Relaxed point defects in Ba6La2Fe4O15 (Cc)

Each is one defect in a periodic cell, named by the atoms that it adds and removes. Nearby atoms may have rearranged, and its site needn't be the most stable one. Unless it was free, the lattice is the bulk crystal's, which may come from another functional.

One interstitial Cd atom (Ba24CdFe16La8O60, net moment 40 μB), relaxed in r2SCAN+U with the lattice free:
109
Lattice="12.0556 0.0458 -0.0476 5.9101 -10.2098 7.1678 -0.078 -20.4709 -0.0082" pbc="T T T"
Ba 6.009 -10.136 0.001
Ba 11.889 -13.613 0.091
Ba 6.211 -3.344 0.117
Cd 10.479 -1.433 0.57
O 4.311 -18.101 0.985
O 10.428 -7.705 0.978
La 5.858 -20.065 1.067
O 7.443 -18.11 1.107
La 3.364 -15.621 1.082
La 11.906 -9.753 1.129
O 11.985 -5.092 1.123
Ba 8.587 -15.654 1.182
O 1.389 -7.84 1.172
Ba 2.665 -5.451 1.158
La 9.461 -5.231 1.17
O 12.338 -22.402 1.387
O 5.782 -15.317 1.361
O 6.421 -12.247 1.484
O 9.99 -20 1.675
O 4.113 -9.431 1.686
O 7.565 -9.092 1.745
O 13.504 -19.261 1.951
O 13.433 -14.448 2.216
O 11.887 -11.942 2.236
Ba 3.044 -22.321 2.307
Ba 9.07 -12.053 2.349
Ba 2.665 -12.023 2.273
Fe 9.183 -8.366 2.277
Fe 12.107 -3.597 2.313
O 5.843 -22.166 2.411
Fe 8.698 -18.797 2.395
Fe 3.131 -18.635 2.374
Ba 12.083 -16.836 2.389
O 10.53 -14.498 2.446
Fe 2.692 -8.508 2.434
Ba 6.12 -6.701 2.443
O 4.512 -4.252 2.429
O 7.398 -4.177 2.412
Fe 6.027 -13.785 2.472
Ba 8.47 -22.209 2.753
O 10.371 -24.178 3.13
O 3.047 -16.971 3.216
O 10.293 -9.559 3.228
O 8.964 -6.759 3.195
Fe 11.992 -13.61 3.343
O 13.615 -9.64 3.324
O 13.483 -24.461 3.406
Fe 5.801 -23.905 3.434
O 4.176 -19.828 3.378
O 7.424 -19.738 3.423
O 9.336 -17.346 3.395
O 7.537 -14.296 3.521
O 3.146 -7.037 3.52
Ba 11.898 -20.489 3.608
O 4.539 -13.543 3.569
Ba 5.821 -10.384 3.573
Ba 5.953 -17.11 3.703
Ba 12.124 -6.717 3.778
O 13.365 -12.658 4.549
O 4.268 -22.935 4.624
O 10.438 -12.699 4.637
La 15.274 -25.372 4.727
O 11.939 -15.319 4.706
La 9.42 -15.196 4.734
Ba 14.686 -14.943 4.724
La 11.923 -10.65 4.685
O 5.766 -25.512 4.801
Ba 8.542 -25.251 4.77
La 5.752 -20.873 4.785
O 7.25 -22.881 4.892
O 6.332 -8.126 4.913
O 12.406 -18.429 5.156
O 7.631 -11.265 5.171
O 13.448 -21.624 5.319
O 9.939 -21.22 5.275
Fe 14.705 -11.849 5.667
O 16.34 -10.789 5.706
Ba 9.32 -8.252 5.692
Ba 15.071 -18.514 5.846
O 11.96 -8.552 5.785
Fe 5.947 -27.056 5.918
O 13.462 -26.349 5.854
Fe 15.085 -22.243 5.896
Fe 12.057 -16.781 5.949
O 7.372 -16.31 5.878
Ba 6.135 -13.839 5.889
Fe 9.153 -12.051 5.89
Ba 14.69 -28.93 5.964
O 10.489 -26.359 6.006
O 5.867 -18.763 5.957
Ba 8.694 -18.739 5.984
O 16.56 -16.151 5.968
Ba 11.998 -23.995 6.119
Fe 8.603 -22.203 6.099
O 10.368 -16.666 6.716
O 8.793 -13.677 6.712
O 14.965 -23.84 6.839
O 16.194 -20.999 6.796
O 16.46 -26.998 6.902
O 13.266 -10.995 6.86
Ba 6.418 -30.203 6.981
Fe 11.912 -27.286 7.032
O 7.475 -26.794 7.004
Fe 5.911 -17.059 6.986
O 10.069 -10.821 6.98
O 9.205 -23.669 7.099
O 7.425 -21.115 7.061
O 13.482 -16.256 7.09
O 15.209 -13.359 7.117
